Relaxed surfaces of NiCoSi (Pnma)

Miller indices refer to the conventional cell with roughly a = 4.9 Å, b = 3.7 Å, c = 7.0 Å. A slab's termination, or an adsorbate's site, needn't be the most stable one. Unless it was free, the lattice is the bulk crystal's, which may come from another functional.

A (210) slab (16 Co, 16 Ni and 16 Si atoms), relaxed in RPBE:
48
Lattice="7.1066 0 0 0 9.0036 0 0 0 20.989" pbc="T T F"
Si 6.282 1.192 7.051
Ni 5.008 3.419 7.121
Si 4.378 5.694 7.051
Ni 5.652 7.921 7.121
Co 4.021 0.914 7.355
Co 6.639 5.416 7.355
Co 0.401 3.038 7.632
Co 3.152 7.54 7.632
Ni 1.455 0.64 7.654
Si 2.72 2.817 7.664
Ni 2.098 5.141 7.654
Si 0.833 7.319 7.664
Ni 5.528 2.012 9.14
Ni 5.132 6.514 9.14
Si 6.355 4.227 9.229
Si 4.305 8.729 9.229
Co 4.018 4.146 9.275
Co 6.642 8.648 9.275
Si 0.719 1.588 9.723
Co 3.062 1.671 9.699
Si 2.835 6.089 9.723
Co 0.491 6.173 9.699
Ni 1.564 3.829 9.78
Ni 1.989 8.331 9.78
Ni 5.118 0.672 11.209
Ni 5.542 5.174 11.209
Co 6.616 2.83 11.29
Si 4.272 2.914 11.266
Co 4.044 7.332 11.29
Si 6.388 7.416 11.266
Co 0.465 0.356 11.714
Co 3.088 4.857 11.714
Si 2.801 0.274 11.76
Ni 1.975 2.49 11.849
Si 0.752 4.776 11.76
Ni 1.578 6.992 11.849
Si 6.273 1.684 13.325
Ni 5.009 3.862 13.335
Si 4.387 6.186 13.325
Ni 5.651 8.364 13.335
Co 3.955 1.464 13.357
Co 6.705 5.966 13.357
Co 0.467 3.588 13.634
Co 3.086 8.09 13.634
Ni 1.454 1.083 13.868
Si 2.729 3.31 13.938
Ni 2.099 5.584 13.868
Si 0.824 7.812 13.938

A (210) slab with C added as an adsorbate (1 C, 16 Co, 16 Ni and 16 Si atoms), relaxed in RPBE with the first 24 atoms held:
49
Lattice="7.1066 0 0 0 9.0036 0 0 0 20.989" pbc="T T F"
Si 6.282 1.192 5.801
Si 4.378 5.694 5.801
Ni 5.008 3.419 5.871
Ni 5.652 7.921 5.871
Co 4.021 0.914 6.105
Co 6.639 5.416 6.105
Ni 1.455 0.64 6.404
Si 2.72 2.817 6.414
Co 0.401 3.038 6.382
Ni 2.098 5.141 6.404
Si 0.833 7.319 6.414
Co 3.152 7.54 6.382
Ni 5.528 2.012 7.89
Ni 5.132 6.514 7.89
Co 4.018 4.146 8.025
Si 6.355 4.227 7.979
Co 6.642 8.648 8.025
Si 4.305 8.729 7.979
Co 3.062 1.671 8.449
Co 0.491 6.173 8.449
Si 0.719 1.588 8.473
Ni 1.564 3.829 8.53
Si 2.835 6.089 8.473
Ni 1.989 8.331 8.53
Si 6.351 7.455 9.949
Ni 5.105 0.665 9.956
Si 4.283 2.918 10.012
Ni 5.569 5.189 9.99
Co 6.621 2.827 10.068
Co 4.015 7.313 10.054
Si 2.793 0.251 10.518
Co 0.457 0.354 10.469
Si 0.742 4.754 10.499
Co 3.078 4.846 10.528
Ni 1.988 2.474 10.574
Ni 1.522 6.954 10.623
Co 3.999 1.383 12.123
Si 6.298 1.623 12.094
Ni 5.052 3.808 12.08
Si 4.326 6.174 12.089
Ni 5.619 8.308 12.057
Co 6.665 5.966 12.213
Co 3.042 8.061 12.404
Co 0.551 3.517 12.455
Ni 1.508 1.12 12.631
Si 2.853 3.263 12.597
Si 0.771 7.935 12.617
Ni 2.016 5.541 12.768
C 0.301 4.955 13.409

A (210) slab with C added as an adsorbate (1 C, 16 Co, 16 Ni and 16 Si atoms), relaxed in RPBE with the first 24 atoms held:
49
Lattice="7.1066 0 0 0 9.0036 0 0 0 20.989" pbc="T T F"
Si 6.282 1.192 5.801
Si 4.378 5.694 5.801
Ni 5.008 3.419 5.871
Ni 5.652 7.921 5.871
Co 4.021 0.914 6.105
Co 6.639 5.416 6.105
Ni 1.455 0.64 6.404
Si 2.72 2.817 6.414
Co 0.401 3.038 6.382
Ni 2.098 5.141 6.404
Si 0.833 7.319 6.414
Co 3.152 7.54 6.382
Ni 5.528 2.012 7.89
Ni 5.132 6.514 7.89
Co 4.018 4.146 8.025
Si 6.355 4.227 7.979
Co 6.642 8.648 8.025
Si 4.305 8.729 7.979
Co 3.062 1.671 8.449
Co 0.491 6.173 8.449
Si 0.719 1.588 8.473
Ni 1.564 3.829 8.53
Si 2.835 6.089 8.473
Ni 1.989 8.331 8.53
Ni 5.112 0.67 9.957
Si 4.296 2.923 10.032
Ni 5.587 5.175 9.997
Co 4.01 7.34 10.024
Si 6.351 7.439 9.957
Co 6.625 2.823 10.056
Co 0.466 0.339 10.452
Si 2.79 0.277 10.504
Co 3.112 4.855 10.453
Ni 1.991 2.504 10.606
Si 0.783 4.733 10.576
Ni 1.522 6.956 10.623
Si 6.28 1.588 12.045
Si 4.321 6.236 12.032
Co 3.976 1.464 12.086
Ni 5.64 8.301 12.055
Ni 4.984 3.932 12.312
Co 6.662 5.931 12.251
Co 3.05 8.107 12.386
Co 0.417 3.487 12.494
Ni 1.463 1.091 12.626
Ni 2.143 5.532 12.642
Si 2.714 3.24 12.726
Si 0.804 7.84 12.685
C 6.461 4.582 13.337

A (210) slab with O added as an adsorbate (16 Co, 16 Ni, 1 O and 16 Si atoms), relaxed in RPBE with the first 24 atoms held:
49
Lattice="7.1066 0 0 0 9.0036 0 0 0 20.989" pbc="T T F"
Si 6.282 1.192 5.801
Si 4.378 5.694 5.801
Ni 5.008 3.419 5.871
Ni 5.652 7.921 5.871
Co 4.021 0.914 6.105
Co 6.639 5.416 6.105
Ni 1.455 0.64 6.404
Si 2.72 2.817 6.414
Co 0.401 3.038 6.382
Ni 2.098 5.141 6.404
Si 0.833 7.319 6.414
Co 3.152 7.54 6.382
Ni 5.528 2.012 7.89
Ni 5.132 6.514 7.89
Co 4.018 4.146 8.025
Si 6.355 4.227 7.979
Co 6.642 8.648 8.025
Si 4.305 8.729 7.979
Co 3.062 1.671 8.449
Co 0.491 6.173 8.449
Si 0.719 1.588 8.473
Ni 1.564 3.829 8.53
Si 2.835 6.089 8.473
Ni 1.989 8.331 8.53
Ni 5.124 0.67 9.948
Ni 5.546 5.173 9.935
Co 6.636 2.84 10.049
Si 4.292 2.914 9.986
Co 4.042 7.325 10.036
Si 6.386 7.415 10.013
Co 0.469 0.357 10.443
Si 2.804 0.274 10.509
Si 0.757 4.762 10.546
Co 3.103 4.853 10.519
Ni 2.009 2.519 10.644
Ni 1.583 6.983 10.595
Ni 5.089 3.837 12.02
Co 4.006 1.397 12.121
Si 6.319 1.67 12.058
Co 6.652 6.024 12.053
Si 4.355 6.164 12.083
Ni 5.645 8.375 12.081
Co 0.488 3.559 12.448
Co 3.094 8.081 12.382
Ni 1.49 1.054 12.593
Si 2.949 3.268 12.683
Ni 2.006 5.739 12.676
Si 0.809 7.839 12.679
O 1.906 4.061 13.735

A (210) slab with O added as an adsorbate (16 Co, 16 Ni, 1 O and 16 Si atoms), relaxed in RPBE with the first 24 atoms held:
49
Lattice="7.1066 0 0 0 9.0036 0 0 0 20.989" pbc="T T F"
Si 6.282 1.192 5.801
Si 4.378 5.694 5.801
Ni 5.008 3.419 5.871
Ni 5.652 7.921 5.871
Co 4.021 0.914 6.105
Co 6.639 5.416 6.105
Ni 1.455 0.64 6.404
Si 2.72 2.817 6.414
Co 0.401 3.038 6.382
Ni 2.098 5.141 6.404
Si 0.833 7.319 6.414
Co 3.152 7.54 6.382
Ni 5.528 2.012 7.89
Ni 5.132 6.514 7.89
Co 4.018 4.146 8.025
Si 6.355 4.227 7.979
Co 6.642 8.648 8.025
Si 4.305 8.729 7.979
Co 3.062 1.671 8.449
Co 0.491 6.173 8.449
Si 0.719 1.588 8.473
Ni 1.564 3.829 8.53
Si 2.835 6.089 8.473
Ni 1.989 8.331 8.53
Ni 5.114 0.669 9.963
Si 4.289 2.917 10.04
Ni 5.592 5.178 10.002
Co 4.014 7.346 10.014
Si 6.357 7.427 9.967
Co 6.625 2.82 10.056
Co 0.464 0.334 10.442
Co 3.111 4.849 10.446
Si 2.788 0.288 10.499
Ni 1.978 2.509 10.609
Si 0.781 4.746 10.58
Ni 1.527 6.964 10.608
Si 6.281 1.574 12.04
Si 4.34 6.253 12.008
Co 3.969 1.458 12.094
Ni 5.681 8.269 12.061
Ni 4.925 3.951 12.259
Co 6.686 5.865 12.317
Co 3.057 8.114 12.379
Co 0.406 3.518 12.477
Ni 1.438 1.082 12.624
Ni 2.175 5.545 12.624
Si 2.684 3.238 12.717
Si 0.824 7.787 12.696
O 6.358 4.482 13.475
